Relaxed structures from a DFT study of a regular Al-O bond near the interface of amorphous Al2O3 on amorphous In3GaZn2O8

They can include metastable forms and reference structures, such as a clean host or a free molecule. Learned potentials proposed many of the starting structures, and made any amorphous part.

A reaction's end (Al52Ga10H2In30O158Zn20), relaxed in HSE06:
272
Lattice="11 0 0 0 11 0 0 0 26.1985" pbc="T T T"
O 7.546 9.491 0.216
O 0.329 10.06 0.201
In 8.207 3.472 0.505
O 5.541 7.253 0.636
In 2.607 3.746 0.681
Zn 6.951 0.239 0.795
Zn 3.592 0.326 0.755
O 6.021 3.149 1.115
Ga 5.765 5.386 1.059
In 3.447 7.475 1.087
O 1.281 7.699 1.121
In 9.375 9.062 1.064
O 3.9 5.232 1.412
O 9.381 4.841 1.451
In 0.128 5.97 1.49
Zn 0.031 2.436 1.627
O 9.174 2.081 1.72
O 3.267 9.664 1.738
O 3.321 2.009 1.914
Zn 1.329 9.697 1.939
O 1.119 3.918 2.31
O 5.885 0.106 2.423
O 9.511 7.425 2.35
O 0.877 0.777 2.569
O 8.866 10.4 2.621
In 5.381 2.1 2.763
O 6.543 5.68 2.776
Zn 8.49 5.685 2.94
O 3.893 7.261 3.143
Zn 4.144 5.153 3.422
Ga 10.343 0.059 3.476
Ga 2.356 1.529 3.475
Zn 8.915 2.644 3.546
O 0.581 6.458 3.64
O 0.268 9.407 3.637
In 4.248 9.425 3.582
O 7.181 1.935 3.96
Ga 10.217 7.726 4.089
O 4.773 3.487 4.152
O 9.482 4.381 4.176
O 6.112 8.923 4.236
In 7.261 10.674 4.17
O 3.527 0.327 4.291
Zn 2.329 7.07 4.321
In 0.672 4.394 4.354
O 10.051 1.402 4.64
In 6.427 6.897 4.616
O 2.699 5.236 4.844
O 1.784 2.55 4.905
O 8.551 7.12 4.923
O 2.931 8.679 5.245
Zn 1.174 9.468 5.405
In 6.31 2.879 5.608
O 8.784 10.131 5.642
O 6.895 4.984 5.711
O 10.83 8.067 5.89
Zn 4.333 0.507 6.046
O 6.346 0.488 6.006
In 9.005 4.848 6.167
In 3.079 3.887 6.285
O 5.146 6.899 6.275
O 0.198 4.824 6.359
In 9.161 0.998 6.513
Zn 1.149 1.572 6.533
O 4.511 2.4 6.608
O 8.093 2.899 6.785
In 8.879 8.354 6.826
O 1.114 10.642 6.888
Zn 0.39 6.566 7.071
In 3.89 8.239 7.124
Zn 5.858 5.438 7.322
O 10.577 2.082 7.467
O 9.335 6.366 7.639
O 4.321 10.268 7.599
O 2.125 2.77 7.79
O 1.787 7.752 7.875
O 7.171 8.696 7.956
In 6.455 10.723 7.997
O 4.155 4.693 8.094
Ga 0.919 9.448 8.242
O 8.369 0.53 8.435
In 4.017 2.494 8.705
O 10.177 9.089 8.789
O 5.957 1.679 8.946
In 7.77 2.746 8.881
O 6.809 4.794 8.937
In 0.355 2.986 9.119
O 4.379 7.993 9.216
Zn 8.618 5.571 9.274
O 9.421 3.819 9.742
Zn 2.242 7.497 9.829
O 1.831 9.618 9.845
In 3.974 10.061 9.848
In 6.548 8.109 9.854
O 3.306 1.014 9.98
In 4.777 5.205 10.053
In 9.249 0.088 10.241
O 6.088 10.134 10.169
O 10.895 1.264 10.312
O 1.756 3.774 10.417
O 8.48 7.176 10.42
Ga 10.123 8.044 10.352
Zn 1.554 0.425 10.661
O 4.576 3.252 10.713
O 0.495 6.906 10.658
Zn 5.926 1.633 10.938
O 7.955 1.682 10.924
O 3.176 6.314 11.059
O 5.98 6.495 11.142
O 9.812 9.504 11.533
Ga 2.946 2.835 11.577
In 9.185 2.986 11.925
In 1.37 5.336 11.879
O 3.722 9.521 12.009
Zn 7.825 6.427 12.18
O 2.093 1.358 12.3
In 4.463 7.469 12.296
O 10.803 4.013 12.497
O 5.34 1.205 12.701
O 7.953 4.573 12.682
O 6.208 8.529 12.744
Zn 5.506 10.317 12.799
O 2.882 4.153 12.853
O 10.025 1.408 13.31
Ga 9.906 8.97 13.319
O 8.679 7.59 13.531
Ga 0.847 1.462 13.605
In 2.454 9.445 13.649
O 0.609 8.393 13.747
O 0.863 5.687 14.036
O 3.388 7.529 14.007
Ga 5.906 2.008 14.222
Al 10.954 4.227 14.225
O 5.654 3.855 14.267
Al 7.463 4.205 14.328
Zn 3.823 4.447 14.405
O 7.712 2.416 14.464
O 1.355 10.964 14.549
In 7.119 8.535 14.61
O 6.357 10.484 14.688
O 0.953 2.886 14.757
O 9.407 9.944 14.833
Al 0.735 7.109 14.969
In 9.162 1.092 15.223
O 9.482 4.459 15.204
O 7.277 5.68 15.397
O 3.072 9.396 15.712
Al 3.632 7.645 15.85
O 4.042 5.785 15.906
O 10.197 7.275 15.88
O 5.619 7.688 15.945
O 5.26 1.58 15.952
Al 8.954 6.002 16.006
O 1.918 6.906 16.223
Al 6.162 0.078 16.314
O 3.023 3.547 16.28
Al 9.759 8.983 16.318
Al 1.835 10.545 16.251
Al 5.749 5.872 16.416
Al 1.236 2.659 16.53
O 8.072 8.47 16.628
O 10.398 2.078 16.694
Al 2.376 5.215 16.694
O 7.846 0.419 16.793
O 2.079 1.159 16.862
O 0.291 9.75 16.912
Al 4.545 2.885 16.962
O 0.661 4.357 17.004
O 5.722 4.205 17.241
Al 9.772 3.644 17.299
O 5.5 9.858 17.395
Al 6.525 8.286 17.496
O 8.885 5.229 17.602
O 8.038 2.937 17.779
O 3.846 7.773 17.854
O 6.596 6.434 17.976
Al 7.253 4.492 18.123
O 2.59 10.286 18.201
Al 7.915 1.288 18.327
Al 4.077 9.427 18.327
O 2.537 5.334 18.445
O 4.196 2.066 18.458
Al 0.829 9.666 18.647
Al 2.537 1.164 18.698
O 1.43 2.621 18.747
Al 2.683 6.998 18.931
O 6.46 0.674 19.137
O 10.208 3.548 19.118
Al 1.078 4.416 19.053
O 1.309 8.047 19.128
O 6.795 8.577 19.246
O 10.136 9.153 19.237
O 9.323 0.946 19.343
O 0.031 5.813 19.42
O 0.788 0.265 19.512
Al 10.879 1.909 19.486
Al 7.189 6.848 19.703
O 7.469 4.791 19.874
Al 9.419 5.089 19.884
Al 10.642 7.497 19.872
Al 5.066 1.609 19.967
O 8.907 6.86 20.012
O 4.503 9.421 20.116
Al 9.461 10.415 20.232
Al 6.351 10.054 20.261
O 3.314 0.952 20.397
O 3.408 6.834 20.528
O 1.801 4.371 20.89
O 5.908 6.446 20.887
O 5.896 2.889 20.984
O 7.947 10.283 21.028
O 0.444 1.959 21.227
Al 6.11 4.689 21.335
Al 4.797 7.832 21.271
Al 0.956 0.247 21.41
O 5.539 0.429 21.352
O 2.068 9.87 21.519
Al 3.774 10.553 21.45
O 9.826 4.651 21.563
Al 2.916 5.552 21.625
O 0.143 7.499 21.573
O 10.408 10.475 21.689
O 6.132 8.862 21.93
Al 1.332 3.158 22.078
O 4.326 4.627 22.208
Al 6.495 1.719 22.32
Al 0.076 5.815 22.435
Al 1.672 8.207 22.363
O 3.595 8.284 22.576
Al 7.515 9.654 22.615
O 8.155 2.356 22.698
O 1.841 6.347 22.775
O 7.141 4.896 22.855
O 2.716 2.485 23.025
Al 8.815 4.193 22.952
O 0.578 4.097 23.326
O 3.939 10.972 23.255
O 0.987 0.463 23.396
O 8.955 9.006 23.404
Al 10.44 10.079 23.387
O 6.946 0.123 23.516
Al 4.115 3.454 23.524
O 9.715 6.007 23.579
O 5.555 2.435 23.691
O 0.713 8.86 23.829
Al 2.61 0.905 23.854
O 4.918 6.415 24.157
Al 4.07 7.898 24.209
Al 8.598 1.636 24.268
Al 6.502 5.811 24.255
Al 9.171 7.479 24.314
Al 5.357 10.815 24.307
O 9.822 0.38 24.547
O 9.335 3.425 24.612
O 7.449 7.259 24.705
O 5.284 9.125 24.798
Al 0.089 3.807 24.97
O 3.998 3.395 25.314
O 2.747 8.041 25.341
Al 0.513 0.592 25.364
H 9.05 5.59 25.36
O 2.329 0.607 25.527
O 7.449 1.813 25.616
Al 5.652 2.538 25.585
Al 0.95 8.411 25.594
O 6.644 4.75 25.674
O 10.186 7.825 25.714
O 5.168 0.748 25.811
Al 6.476 8.277 25.786
O 0.434 2.304 25.865
O 0.989 4.91 26.009
H 8.898 5.825 26.042

A reaction's end (Al52Ga10H2In30O158Zn20), relaxed in HSE06:
272
Lattice="11 0 0 0 11 0 0 0 26.1985" pbc="T T T"
In 8.293 3.528 0.324
O 7.519 9.447 0.276
O 0.451 10.073 0.264
O 5.551 7.142 0.602
In 2.598 3.708 0.673
Zn 6.884 0.212 0.787
Zn 3.612 0.306 0.783
O 9.261 5.191 0.981
Ga 5.744 5.259 1.039
O 5.976 3.173 1.137
In 3.486 7.431 1.097
O 1.334 7.652 1.138
In 9.336 9.1 1.201
O 3.872 5.196 1.425
In 0.142 5.948 1.44
O 9.2 2.293 1.687
Zn 0.076 2.38 1.66
O 3.287 9.639 1.76
O 3.303 2.002 1.928
Zn 1.355 9.683 1.998
O 1.056 3.963 2.298
O 5.859 0.112 2.443
O 9.432 7.465 2.466
O 0.875 0.779 2.63
O 8.872 10.535 2.628
Zn 8.471 5.693 2.697
In 5.371 2.114 2.777
O 6.534 5.639 2.753
O 3.94 7.242 3.156
Zn 4.147 5.155 3.426
Ga 2.371 1.518 3.504
Zn 8.877 2.704 3.526
Ga 10.351 0.07 3.576
O 0.585 6.479 3.625
In 4.286 9.42 3.587
O 0.255 9.412 3.653
O 7.172 1.949 3.957
O 9.445 4.49 4.021
Ga 10.208 7.689 4.149
O 4.737 3.482 4.188
O 6.164 8.915 4.197
In 7.264 10.697 4.176
O 3.543 0.319 4.304
In 0.658 4.412 4.336
Zn 2.338 7.076 4.296
O 10.041 1.497 4.633
In 6.447 6.886 4.584
O 2.682 5.248 4.843
O 1.79 2.562 4.906
O 8.544 7.122 5.052
O 2.96 8.674 5.233
Zn 1.203 9.452 5.401
In 6.32 2.875 5.623
O 8.85 10.171 5.598
O 6.857 4.982 5.684
O 10.848 8.08 5.912
O 6.361 0.485 6.006
Zn 4.337 0.5 6.058
In 8.961 4.984 6.06
In 3.133 3.869 6.229
O 0.106 4.844 6.299
O 5.189 6.941 6.275
In 9.156 1.05 6.497
Zn 1.178 1.575 6.543
O 4.531 2.382 6.623
O 8.12 2.946 6.762
In 8.89 8.404 6.856
O 1.187 10.64 6.872
Zn 0.377 6.558 7.09
In 3.902 8.244 7.128
Zn 5.864 5.466 7.317
O 10.614 1.999 7.518
O 4.324 10.277 7.608
O 9.359 6.408 7.66
O 2.132 2.819 7.76
O 1.794 7.753 7.87
O 7.188 8.743 7.988
In 6.445 10.754 8.015
O 4.174 4.708 8.084
Ga 0.94 9.46 8.227
O 8.363 0.552 8.406
In 4.007 2.53 8.711
O 10.189 9.136 8.787
O 5.956 1.71 8.936
In 7.776 2.771 8.856
O 6.823 4.815 8.926
In 0.371 2.998 9.117
O 4.378 8.021 9.227
Zn 8.635 5.584 9.259
O 9.436 3.828 9.712
Zn 2.267 7.509 9.818
O 1.83 9.64 9.84
In 6.555 8.147 9.882
In 3.963 10.091 9.854
O 3.285 1.049 9.983
In 4.81 5.21 10.047
In 9.271 0.091 10.191
O 6.071 10.172 10.183
Ga 10.137 8.056 10.337
O 10.884 1.305 10.358
O 1.805 3.769 10.387
O 8.492 7.195 10.41
O 0.512 6.917 10.628
Zn 1.538 0.437 10.671
O 4.599 3.264 10.718
Zn 5.951 1.651 10.935
O 7.965 1.673 10.89
O 3.194 6.317 11.05
O 5.988 6.514 11.139
O 9.825 9.517 11.514
Ga 2.968 2.816 11.572
In 1.4 5.336 11.837
In 9.206 2.974 11.87
O 3.705 9.537 12.015
Zn 7.842 6.408 12.15
O 2.096 1.354 12.313
In 4.46 7.488 12.287
O 10.84 3.996 12.409
O 7.917 4.537 12.582
O 5.329 1.232 12.695
O 6.201 8.558 12.712
O 2.877 4.138 12.85
Zn 5.496 10.345 12.797
O 10.019 1.434 13.318
Ga 9.896 8.979 13.298
O 8.668 7.596 13.502
Ga 0.839 1.472 13.607
O 0.601 8.405 13.74
In 2.444 9.454 13.655
O 0.857 5.694 13.982
O 3.388 7.528 14.004
Al 10.938 4.236 14.131
Ga 5.885 2.051 14.213
O 5.662 3.893 14.246
Al 7.51 4.222 14.27
Zn 3.836 4.497 14.373
O 7.69 2.424 14.463
In 7.097 8.52 14.586
O 1.346 10.979 14.561
O 6.336 10.469 14.68
O 0.913 2.912 14.752
O 9.404 9.956 14.81
Al 0.724 7.1 14.939
O 9.411 4.525 14.961
In 9.134 1.107 15.214
O 7.251 5.708 15.338
O 3.033 9.381 15.721
O 10.18 7.266 15.844
Al 3.615 7.633 15.848
O 5.232 1.582 15.934
O 4.028 5.77 15.916
Al 8.951 5.97 15.912
O 5.598 7.682 15.938
O 1.895 6.873 16.206
Al 6.139 0.076 16.296
O 2.98 3.537 16.307
Al 9.742 8.975 16.282
Al 1.802 10.54 16.261
Al 5.751 5.857 16.386
Al 1.189 2.667 16.515
O 8.055 8.495 16.601
O 10.356 2.102 16.705
Al 2.358 5.201 16.714
O 7.819 0.427 16.785
O 2.003 1.159 16.892
O 0.257 9.741 16.92
Al 4.52 2.878 16.96
O 0.612 4.335 17.078
O 5.719 4.189 17.229
O 5.479 9.852 17.381
Al 9.754 3.601 17.453
O 8.868 5.171 17.485
Al 6.52 8.282 17.473
O 3.824 7.762 17.849
O 8.026 2.907 17.857
O 6.612 6.42 17.949
Al 7.259 4.488 18.099
O 2.566 10.271 18.201
Al 7.899 1.248 18.343
Al 4.062 9.417 18.319
O 4.168 2.031 18.446
O 2.501 5.33 18.469
Al 2.5 1.15 18.709
Al 0.803 9.642 18.651
O 1.399 2.613 18.826
Al 2.67 6.997 18.936
O 6.444 0.621 19.139
Al 1.046 4.411 19.087
O 1.275 8.012 19.108
O 6.805 8.563 19.221
O 10.158 3.532 19.258
O 10.129 9.129 19.279
O 9.319 0.919 19.356
O 0.781 0.242 19.537
O 10.968 5.774 19.5
Al 10.867 1.887 19.551
Al 7.18 6.835 19.683
Al 5.042 1.551 19.944
O 7.476 4.781 19.857
Al 10.634 7.477 19.912
Al 9.378 5.082 20.077
O 8.882 6.858 20.089
O 4.505 9.389 20.11
Al 6.358 10.013 20.255
Al 9.464 10.398 20.258
O 3.307 0.904 20.402
O 3.375 6.845 20.538
O 5.856 6.41 20.807
O 5.855 2.835 20.933
O 1.737 4.397 20.93
O 7.946 10.274 21.038
Al 6.014 4.645 21.247
O 0.438 1.937 21.279
Al 4.801 7.803 21.272
Al 0.977 0.224 21.42
O 5.535 0.377 21.355
O 2.074 9.841 21.544
Al 3.785 10.503 21.464
Al 2.91 5.55 21.621
O 0.209 7.46 21.593
O 10.42 10.467 21.709
O 9.715 4.756 21.814
O 6.166 8.809 21.907
Al 1.354 3.134 22.101
O 4.281 4.582 22.16
Al 6.436 1.68 22.3
Al 1.713 8.192 22.409
Al 0.192 5.803 22.503
O 3.635 8.292 22.59
Al 7.517 9.632 22.616
O 8.113 2.216 22.702
O 6.993 4.734 22.712
O 1.928 6.352 22.83
O 2.735 2.446 23.014
Al 8.612 3.953 22.991
O 0.638 4.101 23.348
O 3.972 10.934 23.262
O 1.009 0.437 23.416
O 8.972 9.05 23.42
Al 10.497 10.089 23.406
Al 4.122 3.44 23.514
O 6.968 0.077 23.562
O 5.536 2.386 23.681
Al 2.647 0.872 23.85
O 10.195 6.346 23.883
O 0.726 8.842 23.882
H 9.465 5.648 24.061
O 5.109 6.44 24.059
Al 6.675 5.724 24.193
Al 4.144 7.846 24.208
Al 8.563 1.453 24.29
H 8.48 5.082 24.268
Al 5.367 10.785 24.348
Al 9.245 7.684 24.48
O 9.866 0.295 24.622
O 9.459 3.141 24.576
O 7.58 7.197 24.789
O 5.338 9.089 24.816
Al 0.153 3.692 24.972
O 3.992 3.393 25.297
O 2.806 8 25.342
Al 0.587 0.544 25.406
O 2.404 0.555 25.514
O 7.441 1.785 25.636
Al 5.668 2.58 25.587
O 6.573 4.604 25.592
Al 1.009 8.433 25.657
O 5.178 0.749 25.831
Al 6.505 8.194 25.803
O 0.567 2.249 25.923
O 10.195 7.958 25.895
O 1.013 4.849 25.988
